Relaxed structures: I23 Bi12SiO20(100) on P21 HfZrO4(001) [ferroelectric hafnia (100)]

1 cell of Bi12SiO20(100) on 4 of HfZrO4(001), with [010] along [100]; the film is strained by +0.5% and +0.1% in the plane and +0.1% along its normal. The learned potential PET-MAD placed the film on the substrate, for up to three pairs of terminations. DFT then relaxed up to 6 Å on each side of the interface, with the rest of the substrate held and the rest of the film rigid, and the same atoms of each slab alone.

The interface (48 Bi, 32 Hf, 208 O, 4 Si and 32 Zr atoms), relaxed in r2SCAN+rVV10:
324
Lattice="10.0787 0 0 0 10.1206 0 0 0 56" pbc="T T F"
O 0.007 1.216 7.414
O 5.047 1.216 7.414
O 0.007 6.276 7.414
O 5.047 6.276 7.414
O 2.485 3.902 7.604
O 7.525 3.902 7.604
O 2.485 8.962 7.604
O 7.525 8.962 7.604
Hf 1.207 2.496 8.343
Hf 6.246 2.496 8.343
Hf 1.207 7.556 8.343
Hf 6.246 7.556 8.343
Hf 3.809 0.032 8.526
Hf 8.849 0.032 8.526
Hf 3.809 5.092 8.526
Hf 8.849 5.092 8.526
O 2.71 1.572 9.21
O 7.749 1.572 9.21
O 2.71 6.633 9.21
O 7.749 6.633 9.21
O 0.101 3.769 9.451
O 5.141 3.769 9.451
O 0.101 8.83 9.451
O 5.141 8.83 9.451
O 0.096 1.246 9.997
O 5.136 1.246 9.997
O 0.096 6.306 9.997
O 5.136 6.306 9.997
O 2.776 4.206 10.339
O 7.816 4.206 10.339
O 2.776 9.267 10.339
O 7.816 9.267 10.339
Zr 3.832 2.51 10.954
Zr 8.871 2.51 10.954
Zr 3.832 7.57 10.954
Zr 8.871 7.57 10.954
Zr 1.189 0.005 11.245
Zr 6.229 0.005 11.245
Zr 1.189 5.065 11.245
Zr 6.229 5.065 11.245
O 2.172 1.769 11.835
O 7.212 1.769 11.835
O 2.172 6.83 11.835
O 7.212 6.83 11.835
O 4.861 3.786 12.269
O 9.9 3.786 12.269
O 4.861 8.846 12.269
O 9.9 8.846 12.269
O 4.843 1.26 12.573
O 9.882 1.26 12.573
O 4.843 6.321 12.573
O 9.882 6.321 12.573
O 2.172 4.335 13.051
O 7.211 4.335 13.051
O 2.172 9.395 13.051
O 7.211 9.395 13.051
Hf 1.163 2.516 13.573
Hf 6.202 2.516 13.573
Hf 1.163 7.576 13.573
Hf 6.202 7.576 13.573
Hf 3.87 5.046 13.909
Hf 8.909 5.046 13.909
Hf 3.87 10.106 13.909
Hf 8.909 10.106 13.909
O 2.861 1.805 14.431
O 7.9 1.805 14.431
O 2.861 6.865 14.431
O 7.9 6.865 14.431
O 0.201 3.782 14.956
O 5.24 3.782 14.956
O 0.201 8.843 14.956
O 5.24 8.843 14.956
O 0.192 1.254 15.126
O 5.231 1.254 15.126
O 0.192 6.314 15.126
O 5.231 6.314 15.126
O 2.894 4.362 15.669
O 7.934 4.362 15.669
O 2.894 9.422 15.669
O 7.934 9.422 15.669
Zr 3.859 2.51 16.199
Zr 8.898 2.51 16.199
Zr 3.859 7.57 16.199
Zr 8.898 7.57 16.199
Zr 1.175 5.04 16.529
Zr 6.215 5.04 16.529
Zr 1.175 10.1 16.529
Zr 6.215 10.1 16.529
O 2.14 1.832 17.06
O 7.179 1.832 17.06
O 2.14 6.892 17.06
O 7.179 6.892 17.06
O 4.842 3.784 17.603
O 9.881 3.784 17.603
O 4.842 8.844 17.603
O 9.881 8.844 17.603
O 4.833 1.252 17.773
O 9.872 1.252 17.773
O 4.833 6.313 17.773
O 9.872 6.313 17.773
O 2.173 4.335 18.298
O 7.212 4.335 18.298
O 2.173 9.395 18.298
O 7.212 9.395 18.298
Hf 1.164 2.516 18.82
Hf 6.203 2.516 18.82
Hf 1.164 7.576 18.82
Hf 6.203 7.576 18.82
Hf 3.871 5.046 19.155
Hf 8.91 5.046 19.155
Hf 3.871 10.106 19.155
Hf 8.91 10.106 19.155
O 2.862 1.805 19.677
O 7.901 1.805 19.677
O 2.862 6.865 19.677
O 7.901 6.865 19.677
O 0.202 3.782 20.203
O 5.241 3.782 20.203
O 0.202 8.843 20.203
O 5.241 8.843 20.203
O 0.193 1.254 20.373
O 5.232 1.254 20.373
O 0.193 6.314 20.373
O 5.232 6.314 20.373
O 2.895 4.362 20.916
O 7.935 4.362 20.916
O 2.895 9.422 20.916
O 7.935 9.422 20.916
Zr 3.86 2.51 21.446
Zr 8.899 2.51 21.446
Zr 3.86 7.57 21.446
Zr 8.899 7.57 21.446
Zr 1.176 5.04 21.776
Zr 6.216 5.04 21.776
Zr 1.176 10.1 21.776
Zr 6.216 10.1 21.776
O 2.141 1.832 22.307
O 7.18 1.832 22.307
O 2.141 6.892 22.307
O 7.18 6.892 22.307
O 4.866 3.772 22.807
O 9.89 3.801 22.791
O 4.854 8.834 22.842
O 9.879 8.861 22.801
O 4.814 6.294 23.045
O 4.819 1.239 23.052
O 9.891 1.256 23.063
O 9.907 6.346 23.108
O 2.221 4.259 23.52
O 2.217 9.36 23.506
O 7.201 9.376 23.549
O 7.217 4.351 23.562
Hf 1.195 2.527 24.082
Hf 6.18 2.519 24.068
Hf 1.215 7.626 24.102
Hf 6.19 7.58 24.082
Hf 8.846 0.012 24.389
Hf 3.853 4.998 24.411
Hf 8.868 5.134 24.415
Hf 3.903 10.069 24.435
O 7.886 1.817 24.869
O 2.768 6.682 25.003
O 2.79 1.63 25.051
O 7.825 6.868 25.053
O 0.166 3.876 25.297
O 0.104 8.884 25.33
O 5.158 3.733 25.379
O 5.209 8.805 25.47
O 5.221 6.281 25.609
O 5.272 1.208 25.692
O 0.153 1.287 25.698
O 0.155 6.389 25.874
O 2.725 9.131 26.027
O 7.89 4.347 26.186
O 2.788 4.129 26.253
O 7.816 9.409 26.257
Zr 8.868 2.643 26.546
Zr 3.884 7.526 26.742
Zr 3.997 2.493 26.77
Zr 8.92 7.797 26.811
Zr 1.277 0.029 26.857
Zr 6.297 5.33 27.039
Zr 1.214 5.105 27.058
Zr 6.143 0.048 27.315
O 7.534 1.665 27.619
O 2.584 6.399 27.748
O 2.321 1.466 27.765
O 0.168 3.457 27.883
O 7.835 6.518 27.876
O 5.176 3.959 27.965
O 0.102 8.974 27.998
O 4.458 9.097 28.028
O 5.182 6.646 28.19
O 4.934 1.434 28.318
O 0.48 5.779 29.135
O 7.042 9.646 29.237
Bi 8.725 0.882 29.528
Bi 8.825 4.562 29.561
Bi 1.901 2.812 29.792
Bi 4.056 6.146 29.886
Bi 5.426 2.895 29.998
O 2.559 7.985 29.954
Bi 3.837 9.681 30.007
O 7.405 2.356 30.413
O 1.737 0.866 30.546
O 10.076 3.085 30.619
O 6.038 5.009 30.649
Bi 0.647 7.485 30.648
O 4.983 7.891 30.712
Bi 7.048 8.072 30.977
O 8.945 0.02 31.469
O 8.825 5.544 31.45
O 2.878 3.511 31.757
O 4.873 1.739 32.039
O 1.503 6.342 32.207
Bi 0.632 0.89 32.519
Bi 7.08 4.754 32.579
O 6.433 9.327 32.563
O 1.373 9.108 32.767
Bi 7.144 1.139 32.93
Si 3.846 2.743 32.852
Bi 0.643 4.56 32.921
O 6.429 6.676 32.869
O 4.752 3.822 33.699
O 2.894 1.865 33.849
O 8.831 0.271 34.125
O 9.086 5.471 34.096
Bi 3.742 6.109 34.504
Bi 4.08 9.795 34.506
Bi 7.194 7.79 34.561
Bi 0.628 8.113 34.566
O 5.896 0.897 34.732
O 1.929 4.885 34.731
O 0.219 2.754 35.216
O 7.606 3.03 35.211
O 2.564 7.802 35.29
O 5.26 8.101 35.286
O 6.962 5.959 35.793
O 0.863 9.94 35.798
Bi 5.68 2.745 35.94
Bi 2.148 3.038 35.938
Bi 9.106 1.053 36.025
Bi 8.802 4.724 36.024
O 3.788 0.372 36.45
O 4.039 5.414 36.447
O 9.859 6.964 36.814
O 8.048 8.941 36.817
O 6.469 1.542 37.648
O 1.363 4.241 37.648
Bi 5.761 6.186 37.64
Bi 2.075 9.717 37.643
Si 8.954 7.951 37.774
O 1.367 1.543 37.911
O 6.462 4.239 37.913
Bi 2.095 6.174 37.925
Bi 5.736 9.732 37.921
O 7.967 7.039 38.732
O 9.937 8.858 38.739
O 4.06 0.394 39.131
O 3.766 5.383 39.133
Bi 8.781 1.049 39.545
Bi 9.12 4.735 39.547
Bi 2.155 2.73 39.602
Bi 5.667 3.052 39.607
O 0.857 5.958 39.773
O 6.968 9.945 39.772
O 7.603 2.742 40.331
O 0.221 3.041 40.327
O 5.258 7.814 40.257
O 2.567 8.091 40.252
O 1.922 0.899 40.834
O 5.902 4.88 40.839
Bi 0.641 7.805 40.981
Bi 7.187 8.099 40.979
Bi 4.066 6.113 41.066
Bi 3.763 9.784 41.065
O 9.079 0.354 41.488
O 8.827 5.433 41.491
O 4.82 1.903 41.855
O 3.009 3.881 41.858
Bi 0.722 1.126 42.681
Bi 7.114 4.657 42.684
O 1.43 6.603 42.689
O 6.403 9.301 42.689
Si 3.915 2.891 42.815
Bi 7.135 1.113 42.966
Bi 0.696 4.671 42.962
O 6.406 6.603 42.952
O 1.423 9.299 42.954
O 2.982 1.894 43.761
O 4.843 3.883 43.768
O 8.785 0.327 44.202
O 9.121 5.454 44.201
O 5.735 1.063 44.639
O 2.088 4.719 44.639
Bi 3.816 5.903 44.595
Bi 7.258 7.802 44.608
Bi 0.568 8.102 44.611
Bi 4.009 9.997 44.598
O 0.189 2.814 45.291
O 7.636 2.974 45.291
O 2.37 7.426 45.546
O 5.46 8.478 45.548
O 6.886 6.028 45.856
O 0.942 9.875 45.859
Bi 9.049 1.137 46.159
Bi 5.758 2.775 46.22
Bi 2.068 3.009 46.223
Bi 8.857 4.647 46.161
O 3.878 0.301 46.669
O 3.952 5.481 46.664
O 9.983 7.079 46.78
O 7.929 8.827 46.775
O 6.668 1.195 47.308
O 1.159 4.593 47.311
Bi 2.05 6.42 47.481
Bi 5.784 9.486 47.481
O 1.054 1.711 47.786
O 6.767 4.075 47.781
Si 8.954 7.955 47.753
Bi 6.148 6.003 47.862
Bi 1.68 9.905 47.867
O 8.024 6.909 48.57
O 9.88 9.006 48.569

The strained slab of I23 Bi12SiO20(100) alone (48 Bi, 80 O and 4 Si atoms), relaxed in r2SCAN+rVV10:
132
Lattice="10.0787 0 0 0 10.1206 0 0 0 33.6" pbc="T T F"
Bi 2.064 1.856 6.969
O 3.917 0.7 7.295
O 3.355 3.5 7.294
Bi 9.299 4.568 7.508
Bi 8.649 1.085 7.673
Bi 5.452 2.372 7.797
O 0.295 2.834 7.959
O 1.037 5.641 8.075
O 2.342 8.109 8.09
O 6.684 0.364 8.228
O 7.764 2.904 8.168
Bi 3.505 5.346 8.395
O 4.986 7.888 8.376
O 5.584 4.625 8.722
O 1.734 0.799 8.755
Bi 0.594 7.547 8.986
Bi 6.856 8.262 9.014
Bi 3.614 9.511 8.973
O 8.736 5.401 9.332
O 9.04 0.379 9.566
O 4.811 2.077 9.825
O 2.985 4.127 10.094
Bi 6.944 4.69 10.402
Bi 0.734 1.104 10.632
O 1.379 6.612 10.727
O 6.477 6.694 10.79
O 6.367 9.31 10.799
Si 3.92 3.004 10.868
O 1.382 9.279 10.926
Bi 7.162 1.13 11.001
Bi 0.639 4.652 11.027
O 2.947 2.012 11.718
O 4.922 3.832 11.854
O 8.785 0.324 12.179
O 9.11 5.485 12.182
Bi 3.729 6.116 12.574
Bi 7.181 7.798 12.63
Bi 0.615 8.12 12.635
Bi 4.067 9.802 12.575
O 5.883 0.905 12.801
O 1.916 4.892 12.8
O 0.206 2.761 13.286
O 7.593 3.038 13.28
O 2.551 7.809 13.359
O 5.247 8.108 13.356
O 6.949 5.966 13.862
O 0.85 9.947 13.868
Bi 5.667 2.752 14.01
Bi 2.135 3.045 14.008
Bi 9.093 1.06 14.094
Bi 8.789 4.731 14.093
O 3.775 0.379 14.519
O 4.026 5.421 14.517
O 9.846 6.971 14.883
O 8.035 8.948 14.887
O 6.456 1.549 15.717
O 1.351 4.248 15.717
Bi 5.748 6.194 15.709
Bi 2.062 9.724 15.712
Si 8.941 7.958 15.843
O 1.354 1.55 15.98
O 6.449 4.246 15.982
Bi 2.083 6.181 15.994
Bi 5.723 9.739 15.99
O 7.954 7.046 16.801
O 9.924 8.865 16.809
O 4.047 0.401 17.201
O 3.753 5.39 17.203
Bi 8.768 1.056 17.615
Bi 9.107 4.742 17.616
Bi 2.142 2.737 17.671
Bi 5.654 3.059 17.676
O 0.844 5.965 17.842
O 6.955 9.952 17.841
O 5.245 7.821 18.326
O 2.554 8.098 18.321
O 7.59 2.749 18.4
O 0.208 3.048 18.397
O 1.909 0.906 18.903
O 5.889 4.887 18.909
Bi 7.174 8.106 19.049
Bi 4.053 6.12 19.135
Bi 0.628 7.812 19.051
Bi 3.75 9.791 19.134
O 9.066 0.361 19.558
O 8.814 5.44 19.56
O 4.807 1.91 19.924
O 2.996 3.888 19.928
Bi 0.709 1.133 20.75
Bi 7.101 4.664 20.753
O 1.417 6.61 20.758
O 6.39 9.308 20.758
Si 3.902 2.898 20.884
Bi 7.122 1.121 21.035
Bi 0.683 4.678 21.031
O 6.393 6.61 21.021
O 1.409 9.306 21.023
O 2.969 1.901 21.83
O 4.83 3.89 21.837
O 8.772 0.334 22.271
O 9.108 5.461 22.27
O 5.722 1.07 22.708
O 2.075 4.726 22.708
Bi 3.803 5.91 22.665
Bi 7.245 7.809 22.677
Bi 0.555 8.109 22.681
Bi 3.996 10.004 22.667
O 0.176 2.821 23.36
O 7.623 2.981 23.36
O 2.357 7.433 23.615
O 5.447 8.485 23.617
O 6.873 6.035 23.926
O 0.929 9.882 23.928
Bi 9.036 1.145 24.228
Bi 8.844 4.654 24.23
Bi 5.745 2.782 24.29
Bi 2.055 3.016 24.292
O 3.865 0.308 24.739
O 3.939 5.488 24.734
O 9.97 7.086 24.849
O 7.916 8.835 24.844
O 6.655 1.202 25.378
O 1.147 4.601 25.38
Bi 2.037 6.428 25.551
Bi 5.771 9.494 25.55
Si 8.941 7.962 25.822
O 1.041 1.718 25.855
O 6.754 4.082 25.85
Bi 6.135 6.01 25.931
Bi 1.667 9.913 25.936
O 8.011 6.917 26.639
O 9.867 9.013 26.638
